Relaxed surfaces of Sc6Ni16Si7 (Fm-3m)

Miller indices refer to the conventional cell with roughly a = 11.3 Å. A slab's termination, or an adsorbate's site, needn't be the most stable one. Unless it was free, the lattice is the bulk crystal's, which may come from another functional.

A (110) slab (48 Ni, 18 Sc and 21 Si atoms, net moment 1.6 μB), relaxed in r2SCAN with the first 29 atoms held:
87
Lattice="8.0287 0 0 0 11.3543 0 0 0 25.644" pbc="T T F"
Ni 4.014 1.92 11.464
Ni 4.014 9.434 11.464
Sc 1.7 5.677 11.865
Sc 6.329 5.677 11.865
Ni 0 1.357 12.084
Ni 0 9.998 12.084
Si 2.007 2.839 12.172
Si 6.022 2.839 12.172
Si 2.007 8.516 12.172
Si 6.022 8.516 12.172
Ni 4.014 4.32 12.261
Ni 4.014 7.034 12.261
Sc 2.315 0 12.48
Sc 5.714 0 12.48
Ni 0 3.757 12.881
Ni 0 7.597 12.881
Si 0 0 14.18
Ni 1.299 1.92 14.18
Ni 6.73 1.92 14.18
Sc 4.014 2.404 14.18
Ni 2.096 4.32 14.18
Ni 5.933 4.32 14.18
Si 0 5.677 14.18
Si 4.014 5.677 14.18
Ni 2.096 7.034 14.18
Ni 5.933 7.034 14.18
Sc 4.014 8.95 14.18
Ni 1.299 9.434 14.18
Ni 6.73 9.434 14.18
Ni 0 3.795 7.598
Ni 0 7.559 7.598
Sc 2.178 0 7.924
Sc 5.85 0 7.924
Si 2.003 2.834 8.191
Si 6.026 2.834 8.191
Ni 4.014 4.267 8.183
Ni 4.014 7.087 8.183
Si 2.003 8.52 8.191
Si 6.026 8.52 8.191
Sc 1.764 5.677 8.312
Sc 6.264 5.677 8.312
Ni 0 1.472 8.361
Ni 0 9.882 8.361
Ni 4.014 1.863 8.741
Ni 4.014 9.491 8.741
Si 4.014 0 10.147
Si 4.014 5.677 10.118
Si 0 0 10.15
Ni 1.933 1.361 10.17
Ni 6.096 1.361 10.17
Sc 0 3.359 10.171
Ni 2.713 3.76 10.195
Ni 5.315 3.76 10.195
Ni 2.713 7.594 10.195
Ni 5.315 7.594 10.195
Sc 0 7.995 10.171
Ni 1.933 9.993 10.17
Ni 6.096 9.993 10.17
Ni 0 3.78 15.542
Ni 0 7.574 15.542
Sc 2.347 0 15.799
Sc 5.682 0 15.799
Ni 4.014 4.34 16.069
Ni 4.014 7.014 16.069
Ni 0 1.344 16.24
Si 1.995 2.826 16.181
Si 6.034 2.826 16.181
Si 1.995 8.528 16.181
Si 6.034 8.528 16.181
Ni 0 10.01 16.24
Sc 1.705 5.677 16.559
Sc 6.324 5.677 16.559
Ni 4.014 1.977 16.929
Ni 4.014 9.378 16.929
Ni 1.95 1.252 18.023
Ni 6.078 1.252 18.023
Ni 1.95 10.102 18.023
Ni 6.078 10.102 18.023
Si 4.014 0 18.128
Ni 2.706 3.741 18.123
Ni 5.322 3.741 18.123
Si 4.014 5.677 18.142
Ni 2.706 7.613 18.123
Ni 5.322 7.613 18.123
Si 0 0 18.162
Sc 0 3.043 18.256
Sc 0 8.312 18.256

A (100) slab (32 Ni, 12 Sc and 14 Si atoms, net moment 2.3 μB), relaxed in r2SCAN with the first 24 atoms held:
58
Lattice="8.0287 0 0 0 8.0287 0 0 0 24.8975" pbc="T T F"
Si 2.007 2.007 10.289
Si 6.022 2.007 10.289
Si 2.007 6.022 10.289
Si 6.022 6.022 10.289
Sc 0 0 10.723
Ni 2.715 0 11.207
Ni 5.313 0 11.207
Ni 0 2.715 11.207
Ni 0 5.313 11.207
Ni 4.014 2.096 11.77
Ni 2.096 4.014 11.77
Ni 5.933 4.014 11.77
Ni 4.014 5.933 11.77
Si 4.014 0 13.127
Sc 1.7 1.7 13.127
Sc 6.329 1.7 13.127
Si 0 4.014 13.127
Si 4.014 4.014 13.127
Sc 1.7 6.329 13.127
Sc 6.329 6.329 13.127
Ni 4.014 2.096 14.484
Ni 2.096 4.014 14.484
Ni 5.933 4.014 14.484
Ni 4.014 5.933 14.484
Sc 2.141 2.141 7.435
Sc 5.887 2.141 7.435
Sc 2.141 5.887 7.435
Sc 5.887 5.887 7.435
Si 0 0 7.523
Si 4.014 0 7.498
Si 0 4.014 7.498
Ni 1.911 0 8.848
Ni 6.118 0 8.848
Ni 0 1.911 8.848
Ni 0 6.118 8.848
Ni 4.014 1.345 9.345
Ni 1.345 4.014 9.345
Ni 6.684 4.014 9.345
Ni 4.014 6.684 9.345
Sc 4.014 4.014 9.751
Ni 2.724 0 15.021
Ni 5.305 0 15.021
Ni 0 2.724 15.021
Ni 0 5.305 15.021
Sc 0 0 15.41
Si 2.019 2.019 16.046
Si 6.01 2.019 16.046
Si 2.019 6.01 16.046
Si 6.01 6.01 16.046
Sc 4.014 4.014 16.496
Ni 4.014 1.224 16.822
Ni 1.224 4.014 16.822
Ni 6.805 4.014 16.822
Ni 4.014 6.805 16.822
Ni 1.807 0 17.243
Ni 6.222 0 17.243
Ni 0 1.807 17.243
Ni 0 6.222 17.243

A (111) slab (32 Ni, 12 Sc and 14 Si atoms, net moment 1.4 μB), relaxed in r2SCAN with the first 26 atoms held:
58
Lattice="8.0287 0 0 -4.0143 6.953 0 0 0 27.83" pbc="T T F"
Ni 0 4.635 11.608
Ni 0 0 11.703
Si 0 2.318 11.655
Si 4.014 2.318 11.655
Si -2.007 5.794 11.655
Si 2.007 5.794 11.655
Ni 2.096 1.21 12.439
Ni 5.933 1.21 12.439
Ni 4.014 4.533 12.439
Sc -1.7 3.654 13.545
Sc 1.7 3.654 13.545
Sc 0 6.598 13.545
Ni 0 1.5 13.825
Ni -2.715 6.203 13.825
Ni 2.715 6.203 13.825
Ni 4.014 2.318 14.005
Si 2.007 1.159 14.933
Si 6.022 1.159 14.933
Si 4.014 4.635 14.933
Ni 0 0 15.861
Ni 4.014 0.818 16.042
Ni 2.715 3.068 16.042
Ni 5.313 3.068 16.042
Sc 0 2.673 16.321
Sc -1.7 5.617 16.321
Sc 1.7 5.617 16.321
Ni 0 4.635 7.753
Si -1.967 3.5 8.491
Si 1.967 3.5 8.491
Si 0 6.907 8.491
Ni 4.014 2.318 9.142
Ni 0 3.029 9.505
Ni -1.391 5.439 9.505
Ni 1.391 5.439 9.505
Sc 1.738 1.003 9.791
Sc 6.291 1.003 9.791
Sc 4.014 4.946 9.791
Ni 4.014 0.121 10.872
Ni 2.112 3.416 10.872
Ni 5.917 3.416 10.872
Ni 1.922 1.11 17.457
Ni 6.106 1.11 17.457
Ni 4.014 4.733 17.457
Si 4.014 0.034 18.183
Si 2.036 3.46 18.183
Si 5.992 3.46 18.183
Ni 0 4.635 18.246
Si 0 0 18.284
Ni 4.014 2.318 18.328
Ni 0 2.246 18.959
Ni -2.069 5.83 18.959
Ni 2.069 5.83 18.959
Sc 2.187 1.263 20.065
Sc 5.841 1.263 20.065
Sc 4.014 4.427 20.065
Ni -1.255 3.911 20.241
Ni 1.255 3.911 20.241
Ni 0 6.084 20.241

A (211) slab (80 Ni, 30 Sc and 35 Si atoms, net moment 4.6 μB), relaxed in r2SCAN with the first 56 atoms held:
145
Lattice="8.0287 0 0 0 19.6661 0 0 0 26.8434" pbc="T T F"
Ni 4.014 2.169 11.268
Ni 1.299 15.28 11.335
Ni 6.73 15.28 11.335
Sc 4.014 15.001 11.73
Ni 4.014 7.339 11.983
Si 0 0 12.085
Si 4.014 0 12.085
Ni 0 2.35 12.085
Ni 0 6.508 12.085
Si 4.014 9.833 12.085
Ni 0 13.159 12.085
Ni 0 17.316 12.085
Ni 4.014 12.327 12.188
Sc 4.014 4.666 12.44
Ni 1.299 4.386 12.835
Ni 6.73 4.386 12.835
Ni 4.014 17.497 12.903
Sc 1.7 11.221 13.067
Sc 6.329 11.221 13.067
Si 2.007 6.555 13.244
Si 6.022 6.555 13.244
Si 2.007 16.388 13.244
Si 6.022 16.388 13.244
Ni 1.919 18.883 13.193
Ni 6.11 18.883 13.193
Ni 2.096 13.894 13.295
Ni 5.933 13.894 13.295
Sc 2.315 1.89 13.422
Sc 5.714 1.89 13.422
Ni 0 15.28 13.585
Ni 2.715 8.725 13.653
Ni 5.313 8.725 13.653
Sc 0 8.445 14.048
Ni 0 0.783 14.301
Si 0 3.278 14.403
Ni 4.014 6.603 14.403
Ni 4.014 10.761 14.403
Si 0 13.111 14.403
Si 4.014 13.111 14.403
Ni 4.014 15.461 14.403
Ni 4.014 19.618 14.403
Ni 0 5.772 14.505
Sc 0 17.776 14.758
Ni 0 10.942 15.221
Ni 2.715 17.497 15.153
Ni 5.313 17.497 15.153
Sc 2.315 4.666 15.384
Sc 5.714 4.666 15.384
Ni 2.096 12.327 15.511
Ni 5.933 12.327 15.511
Si 2.007 0 15.562
Si 6.022 0 15.562
Ni 1.919 7.339 15.613
Ni 6.11 7.339 15.613
Si 2.007 9.833 15.562
Si 6.022 9.833 15.562
Si 0 13.203 7.58
Ni 0 19.64 7.649
Ni 0 10.925 7.731
Ni 0 15.484 7.7
Ni 4.014 10.974 8.341
Ni 1.233 17.548 8.291
Ni 6.796 17.548 8.291
Sc 1.951 4.738 8.545
Sc 6.077 4.738 8.545
Si 2 9.864 8.567
Si 6.028 9.864 8.567
Si 2.023 0.04 8.668
Si 6.006 0.04 8.668
Ni 1.858 12.293 8.679
Ni 6.17 12.293 8.679
Sc 2.227 14.891 8.732
Sc 5.801 14.891 8.732
Ni 2.068 7.451 8.909
Ni 5.96 7.451 8.909
Ni 0 8.751 8.879
Ni 2.746 2.21 9.06
Ni 5.282 2.21 9.06
Sc 0 1.918 9.347
Ni 4.014 0.09 9.742
Si 0 6.599 9.715
Ni 4.014 8.897 9.698
Ni 4.014 13.083 9.679
Si 4.014 6.53 9.751
Ni 0 13.873 9.762
Si 0 16.393 9.826
Ni 4.014 4.191 9.861
Ni 0 18.908 9.943
Sc 0 11.196 10.191
Ni 0 4.4 10.408
Ni 2.755 10.926 10.514
Ni 5.273 10.926 10.514
Sc 2.338 17.758 10.711
Sc 5.69 17.758 10.711
Ni 2.1 5.762 10.899
Ni 5.929 5.762 10.899
Si 2.028 13.105 10.948
Si 6 13.105 10.948
Ni 1.917 0.788 10.98
Ni 6.112 0.788 10.98
Si 1.977 3.265 10.953
Si 6.052 3.265 10.953
Sc 1.682 8.474 11.147
Sc 6.347 8.474 11.147
Sc 1.689 15.029 15.768
Sc 6.34 15.029 15.768
Ni 1.283 2.167 15.962
Ni 6.746 2.167 15.962
Ni 4.014 8.72 16.007
Sc 4.014 1.921 16.444
Ni 0 8.919 16.633
Ni 4.014 13.905 16.55
Ni 0 4.2 16.68
Si 0 6.544 16.719
Ni 0 13.082 16.692
Si 4.014 16.424 16.724
Ni 0 19.661 16.653
Si 4.014 6.525 16.782
Ni 4.014 18.968 16.819
Sc 4.014 11.232 17.102
Ni 1.373 10.88 17.492
Ni 6.656 10.88 17.492
Ni 4.014 4.373 17.647
Ni 1.944 5.72 17.719
Ni 6.084 5.72 17.719
Sc 1.828 17.852 17.799
Sc 6.201 17.852 17.799
Ni 2.009 0.824 17.855
Ni 6.019 0.824 17.855
Si 1.984 3.313 17.859
Si 6.044 3.313 17.859
Si 1.966 13.054 17.916
Si 6.063 13.054 17.916
Sc 2.212 8.352 18.03
Sc 5.817 8.352 18.03
Ni 2.644 15.249 18.156
Ni 5.384 15.249 18.156
Ni 0 2.276 18.3
Sc 0 14.902 18.662
Ni 0 7.462 18.782
Ni 4.014 13.286 18.846
Si 0 0.09 18.888
Si 0 9.765 18.945
Ni 0 12.199 18.941
Sc 0 4.851 19.196

A (110) slab (48 Ni, 18 Sc and 21 Si atoms, net moment 2.7 μB), relaxed in r2SCAN with the first 35 atoms held:
87
Lattice="8.0287 0 0 0 11.3543 0 0 0 26.943" pbc="T T F"
Ni 4.014 1.92 11.464
Ni 4.014 9.434 11.464
Sc 1.7 5.677 11.865
Sc 6.329 5.677 11.865
Ni 0 1.357 12.084
Ni 0 9.998 12.084
Si 2.007 2.839 12.172
Si 6.022 2.839 12.172
Si 2.007 8.516 12.172
Si 6.022 8.516 12.172
Ni 4.014 4.32 12.261
Ni 4.014 7.034 12.261
Sc 2.315 0 12.48
Sc 5.714 0 12.48
Ni 0 3.757 12.881
Ni 0 7.597 12.881
Si 0 0 14.18
Ni 1.299 1.92 14.18
Ni 6.73 1.92 14.18
Sc 4.014 2.404 14.18
Ni 2.096 4.32 14.18
Ni 5.933 4.32 14.18
Si 0 5.677 14.18
Si 4.014 5.677 14.18
Ni 2.096 7.034 14.18
Ni 5.933 7.034 14.18
Sc 4.014 8.95 14.18
Ni 1.299 9.434 14.18
Ni 6.73 9.434 14.18
Ni 0 3.757 15.479
Ni 0 7.597 15.479
Sc 2.315 0 15.879
Sc 5.714 0 15.879
Ni 4.014 4.32 16.098
Ni 4.014 7.034 16.098
Ni 0 3.795 7.663
Sc 2.166 11.35 7.931
Sc 5.863 11.35 7.931
Si 2.001 2.818 8.185
Si 6.027 2.818 8.185
Ni 4.014 4.269 8.179
Ni 4.014 7.112 8.177
Si 2.024 8.547 8.236
Si 6.005 8.547 8.236
Sc 1.807 5.643 8.313
Sc 6.221 5.643 8.313
Ni 0 1.445 8.363
Ni 0 9.761 8.373
Ni 4.014 1.858 8.734
Ni 4.014 9.511 8.78
Si 4.014 5.668 10.133
Si 0 11.331 10.136
Si 4.014 0.013 10.157
Ni 1.928 1.355 10.172
Ni 6.101 1.355 10.172
Sc 0 3.371 10.165
Ni 2.715 3.754 10.19
Ni 5.314 3.754 10.19
Ni 2.686 7.569 10.192
Ni 5.343 7.569 10.192
Sc 0 8.02 10.211
Ni 1.929 9.994 10.179
Ni 6.1 9.994 10.179
Si 1.989 2.839 16.179
Si 6.04 2.839 16.179
Si 1.996 8.529 16.183
Si 6.033 8.529 16.183
Ni 0 9.996 16.247
Ni 0 1.355 16.263
Sc 1.709 5.682 16.54
Sc 6.319 5.682 16.54
Ni 4.014 1.923 16.875
Ni 4.014 9.369 16.963
Ni 1.961 1.297 18.109
Ni 6.068 1.297 18.109
Ni 2.699 7.595 18.128
Ni 5.33 7.595 18.128
Ni 1.936 10.082 18.055
Ni 6.092 10.082 18.055
Si 0 0.008 18.161
Ni 2.751 3.683 18.152
Ni 5.278 3.683 18.152
Si 4.014 5.657 18.159
Si 4.014 11.271 18.222
Sc 0 3.065 18.258
Sc 0 8.287 18.253
Ni 4.014 1.89 19.302

A (210) slab (80 Ni, 30 Sc and 35 Si atoms, net moment 5.2 μB), relaxed in r2SCAN with the first 56 atoms held:
145
Lattice="11.3543 0 0 -5.6771 12.6944 0 0 0 28.1997" pbc="T T F"
Sc 0 8.692 11.842
Ni 1.357 0.719 12.06
Ni 9.998 0.719 12.06
Ni 4.32 7.01 12.171
Ni 7.034 7.01 12.171
Ni -1.92 12.657 12.311
Ni 1.92 12.657 12.311
Sc 5.677 4.689 12.528
Si 2.839 5.078 12.722
Si 8.516 5.078 12.722
Si 0 11.425 12.722
Si 5.677 11.425 12.722
Sc 0 5.467 12.917
Ni -1.92 10.193 13.133
Ni 1.92 10.193 13.133
Ni -1.357 3.146 13.273
Ni 1.357 3.146 13.273
Ni 4.32 9.437 13.385
Ni 7.034 9.437 13.385
Sc 5.677 1.464 13.603
Si 2.839 1.269 13.992
Si 8.516 1.269 13.992
Ni 3.757 3.398 14.029
Ni 7.597 3.398 14.029
Sc -2.404 7.617 13.992
Sc 2.404 7.617 13.992
Si 5.677 7.617 13.992
Ni -3.757 11.836 13.955
Ni 3.757 11.836 13.955
Sc 0 1.075 14.381
Ni 4.32 5.796 14.598
Ni 7.034 5.796 14.598
Ni -1.357 12.088 14.71
Ni 1.357 12.088 14.71
Ni -1.92 5.041 14.85
Ni 1.92 5.041 14.85
Sc 0 9.767 15.067
Si 0 3.808 15.261
Si 5.677 3.808 15.261
Si -2.839 10.156 15.261
Si 2.839 10.156 15.261
Sc 5.677 10.544 15.456
Ni 1.92 2.576 15.672
Ni 9.434 2.576 15.672
Ni 4.32 8.223 15.812
Ni 7.034 8.223 15.812
Ni 4.32 1.82 15.924
Ni 7.034 1.82 15.924
Sc 0 6.542 16.142
Sc 2.404 0 16.531
Si 5.677 0 16.531
Sc 8.95 0 16.531
Ni 3.757 4.219 16.493
Ni 7.597 4.219 16.493
Si -2.839 6.347 16.531
Si 2.839 6.347 16.531
Sc 0 7.302 7.59
Si -2.886 7.51 7.715
Si 2.886 7.51 7.715
Si 5.677 1.086 7.799
Sc 5.677 7.828 7.817
Ni 4.311 5.704 8.337
Ni 7.043 5.704 8.337
Sc 0 3.857 8.632
Ni -1.241 12.009 8.579
Ni 1.241 12.009 8.579
Ni 3.736 1.688 8.795
Ni 7.618 1.688 8.795
Ni -1.86 5.839 8.856
Ni 1.86 5.839 8.856
Sc -3.085 10.086 8.867
Sc 3.085 10.086 8.867
Si 2.837 3.779 8.969
Si 8.517 3.779 8.969
Si 0 10.108 8.996
Sc 5.677 3.562 9.108
Ni -1.338 8.274 9.511
Ni 1.338 8.274 9.511
Ni 1.463 1.961 9.74
Ni 9.891 1.961 9.74
Ni 3.774 7.622 9.813
Ni 7.58 7.622 9.813
Sc 5.677 12.415 9.986
Si 2.828 0.015 10.118
Si 8.526 0.015 10.118
Si 0 6.287 10.205
Si 5.677 6.322 10.187
Sc 5.677 0.431 10.501
Ni 3.759 5.11 10.623
Ni 7.595 5.11 10.623
Ni -1.361 10.721 10.777
Ni 1.361 10.721 10.777
Ni -1.355 4.369 10.856
Ni 1.355 4.369 10.856
Sc 5.677 9.123 10.989
Si 0 2.537 11.444
Ni -1.934 6.754 11.403
Ni 1.934 6.754 11.403
Ni -3.782 11.032 11.41
Ni 3.782 11.032 11.41
Sc 3.322 2.548 11.476
Sc 8.033 2.548 11.476
Si -2.845 8.899 11.479
Si 2.845 8.899 11.479
Ni -1.933 8.491 16.601
Ni 1.933 8.491 16.601
Sc 5.677 6.152 16.939
Ni -1.339 4.485 17.199
Ni 1.339 4.485 17.199
Ni -1.341 10.876 17.183
Ni 1.341 10.876 17.183
Ni -3.752 10.117 17.351
Ni 3.752 10.117 17.351
Sc 0 2.058 17.577
Si 2.826 2.558 17.763
Si 8.528 2.558 17.763
Si 5.677 8.83 17.807
Si 0 8.889 17.875
Sc 5.677 2.954 18.013
Ni 3.708 7.625 18.214
Ni 7.646 7.625 18.214
Ni 4.339 0.607 18.313
Ni 7.015 0.607 18.313
Ni -1.287 6.888 18.373
Ni 1.287 6.888 18.373
Sc 5.677 11.676 18.777
Si 0 5.065 19.042
Ni -1.975 9.248 18.985
Ni 1.975 9.248 18.985
Ni 1.995 0.826 19.086
Ni 9.36 0.826 19.086
Sc 3.039 5.114 19.124
Sc 8.316 5.114 19.124
Si -2.854 11.346 19.12
Si 2.854 11.346 19.12
Ni -1.303 3.184 19.462
Ni 1.303 3.184 19.462
Ni 4.399 9.566 19.58
Ni 6.956 9.566 19.58
Sc 0 11.203 19.554
Ni 3.707 2.492 19.827
Ni 7.647 2.492 19.827
Si 5.677 1.348 20.286
Ni 3.84 0.071 20.584
Ni 7.514 0.071 20.584

A (331) slab (64 Ni, 24 Sc and 28 Si atoms, net moment 1.8 μB), relaxed in r2SCAN with the first 49 atoms held:
116
Lattice="8.0287 0 0 4.0143 17.4981 0 0 0 26.4964" pbc="T T F"
Sc 4.014 1.419 11.232
Ni 1.299 0.948 11.343
Ni 6.73 0.948 11.343
Ni 8.029 6.772 11.305
Ni 4.014 12.622 11.381
Ni 8.029 9.291 11.53
Si 2.007 7.828 11.783
Si 6.022 7.828 11.783
Si 4.014 16.577 11.783
Ni 4.014 6.365 12.037
Ni 8.029 3.034 12.186
Ni 5.313 14.708 12.224
Ni 10.744 14.708 12.224
Ni 4.014 8.885 12.262
Sc 8.029 14.237 12.335
Ni 4.014 3.724 12.66
Sc 1.7 5.136 12.734
Sc 6.329 5.136 12.734
Ni 6.11 12.372 12.775
Ni 9.947 12.372 12.775
Si 2.007 2.302 13.086
Si 6.022 2.302 13.086
Si 4.014 11.051 13.086
Si 8.029 11.051 13.086
Ni 6.11 9.731 13.397
Ni 9.947 9.731 13.397
Sc 6.329 16.967 13.438
Sc 9.728 16.967 13.438
Ni 8.029 0.88 13.512
Sc 8.029 7.865 13.837
Ni 2.715 7.395 13.948
Ni 5.313 7.395 13.948
Ni 4.014 13.218 13.91
Ni 4.014 1.571 13.986
Ni 4.014 15.737 14.134
Si 4.014 5.526 14.388
Si 6.022 14.275 14.388
Si 10.036 14.275 14.388
Ni 8.029 12.812 14.642
Ni 2.715 3.657 14.829
Ni 5.313 3.657 14.829
Ni 4.014 9.481 14.791
Sc 8.029 3.186 14.94
Ni 8.029 15.331 14.867
Ni 8.029 10.171 15.265
Sc 5.714 11.582 15.339
Sc 10.343 11.582 15.339
Ni 1.919 1.321 15.379
Ni 6.11 1.321 15.379
Ni 8.029 8.117 7.685
Si 1.968 6.854 7.994
Si 6.061 6.854 7.994
Sc 1.851 4.073 8.305
Sc 6.177 4.073 8.305
Ni 4.014 5.734 8.368
Ni 8.029 5.987 8.739
Ni 4.014 0.36 8.82
Ni 6.809 11.956 8.913
Ni 9.248 11.956 8.913
Ni 4.014 2.771 9.029
Si 8.029 10.036 9.119
Si 2.002 1.384 9.187
Si 6.027 1.384 9.187
Ni 8.029 2.448 9.514
Ni 4.014 17.458 9.526
Ni 6.662 8.3 9.64
Ni 9.395 8.3 9.64
Sc 4.014 7.83 9.744
Ni 8.029 14.035 9.682
Sc 6.326 16.173 10.015
Sc 9.731 16.173 10.015
Ni 2.098 5.927 10.197
Ni 5.931 5.927 10.197
Ni 4.014 14.839 10.156
Si 4.014 4.604 10.444
Si 8.029 4.57 10.495
Si 5.961 13.39 10.463
Si 10.096 13.39 10.463
Ni 2.078 3.286 10.79
Ni 5.951 3.286 10.79
Sc 5.748 10.547 10.854
Sc 10.309 10.547 10.854
Ni 8.029 11.939 10.954
Si 4.014 0.049 15.651
Si 2.024 8.739 15.682
Si 6.005 8.739 15.682
Si 4.014 17.467 15.766
Sc 1.661 5.904 15.933
Sc 6.368 5.904 15.933
Ni 5.953 16.168 15.929
Ni 10.105 16.168 15.929
Ni 4.014 7.312 16.087
Sc 4.014 14.475 16.447
Ni 6.756 13.897 16.528
Ni 9.301 13.897 16.528
Ni 8.029 8.097 16.609
Ni 4.014 4.709 16.671
Ni 4.014 2.125 16.769
Si 8.029 11.991 16.937
Si 1.977 3.229 17.039
Si 6.052 3.229 17.039
Ni 8.029 1.842 17.122
Ni 8.029 15.959 17.241
Ni 6.712 10.109 17.352
Ni 9.345 10.109 17.352
Ni 8.029 4.268 17.522
Sc 4.014 9.465 17.631
Sc 2.181 0.386 17.77
Sc 5.847 0.386 17.77
Ni 2.061 7.685 17.834
Ni 5.968 7.685 17.834
Si 8.029 6.465 18.224
Ni 2.082 5.263 18.33
Ni 5.946 5.263 18.33
Si 4.014 6.511 18.268
Sc 4.014 3.718 18.945

A (311) slab (48 Ni, 18 Sc and 21 Si atoms, net moment 1 μB), relaxed in r2SCAN with the first 36 atoms held:
87
Lattice="8.0287 0 0 -4.0143 13.314 0 0 0 25.0244" pbc="T T F"
Sc -1.7 8.145 10.728
Sc 1.7 8.145 10.728
Ni 0 4.058 10.923
Ni 0 12.958 10.873
Ni 2.096 5.473 10.968
Ni 5.933 5.473 10.968
Ni 4.014 12.157 11.119
Si 2.007 3.026 11.452
Si 6.022 3.026 11.452
Si 4.014 9.683 11.452
Ni 4.014 7.209 11.786
Ni 1.919 0.579 11.937
Ni 6.11 0.579 11.937
Ni 4.014 1.994 11.981
Ni 0 6.408 12.031
Sc -1.7 11.22 12.177
Sc 1.7 11.22 12.177
Sc 4.014 4.656 12.701
Ni 0 2.314 12.755
Ni -1.299 4.45 13.139
Ni 1.299 4.45 13.139
Si 0 0 13.164
Si 4.014 0 13.164
Si -2.007 6.657 13.164
Si 2.007 6.657 13.164
Ni 2.715 8.864 13.189
Ni 5.313 8.864 13.189
Sc 0 8.658 13.627
Ni 4.014 11 13.573
Sc 2.315 2.094 14.151
Sc 5.714 2.094 14.151
Ni 4.014 6.906 14.297
Ni 0 11.32 14.347
Ni -2.096 12.736 14.391
Ni 2.096 12.736 14.391
Ni 0 6.105 14.542
Ni 0 5.707 7.629
Ni 4.014 10.149 7.593
Ni -1.828 11.446 7.751
Ni 1.828 11.446 7.751
Ni 4.014 4.755 7.883
Si 4.014 2.461 8.134
Si -2.05 9.07 8.072
Si 2.05 9.07 8.072
Ni 0 8.072 8.434
Ni 0 13.278 8.431
Ni 2.072 6.722 8.587
Ni 5.957 6.722 8.587
Sc 1.729 4.027 8.733
Sc 6.3 4.027 8.733
Ni 4.014 12.32 8.673
Ni 4.014 8.333 9.268
Sc 0 10.671 9.307
Ni 2.676 1.617 9.742
Ni 5.353 1.617 9.742
Si 4.014 6.06 9.743
Si -1.988 12.741 9.685
Si 1.988 12.741 9.685
Si 0 6.075 9.774
Ni -2.742 10.489 9.754
Ni 2.742 10.489 9.754
Sc 0 1.373 10.188
Ni 4.014 3.734 10.217
Si 0 3.6 14.841
Si -2.012 10.312 14.843
Si 2.012 10.312 14.843
Ni 0 1.061 15.243
Ni -1.917 7.857 15.333
Ni 1.917 7.857 15.333
Ni 4.014 0.298 15.479
Ni 4.014 9.332 15.48
Sc 2.269 5.206 15.684
Sc 5.76 5.206 15.684
Ni 0 9.548 16.097
Sc 4.014 11.883 16.198
Si 1.972 0.539 16.497
Si 6.057 0.539 16.497
Si 4.014 7.316 16.547
Ni 1.311 2.751 16.584
Ni 6.717 2.751 16.584
Si 0 7.21 16.557
Ni -1.304 11.655 16.563
Ni 1.304 11.655 16.563
Ni 0 4.845 16.783
Sc 4.014 2.398 16.967
Sc -2.075 9.219 17.43
Sc 2.075 9.219 17.43
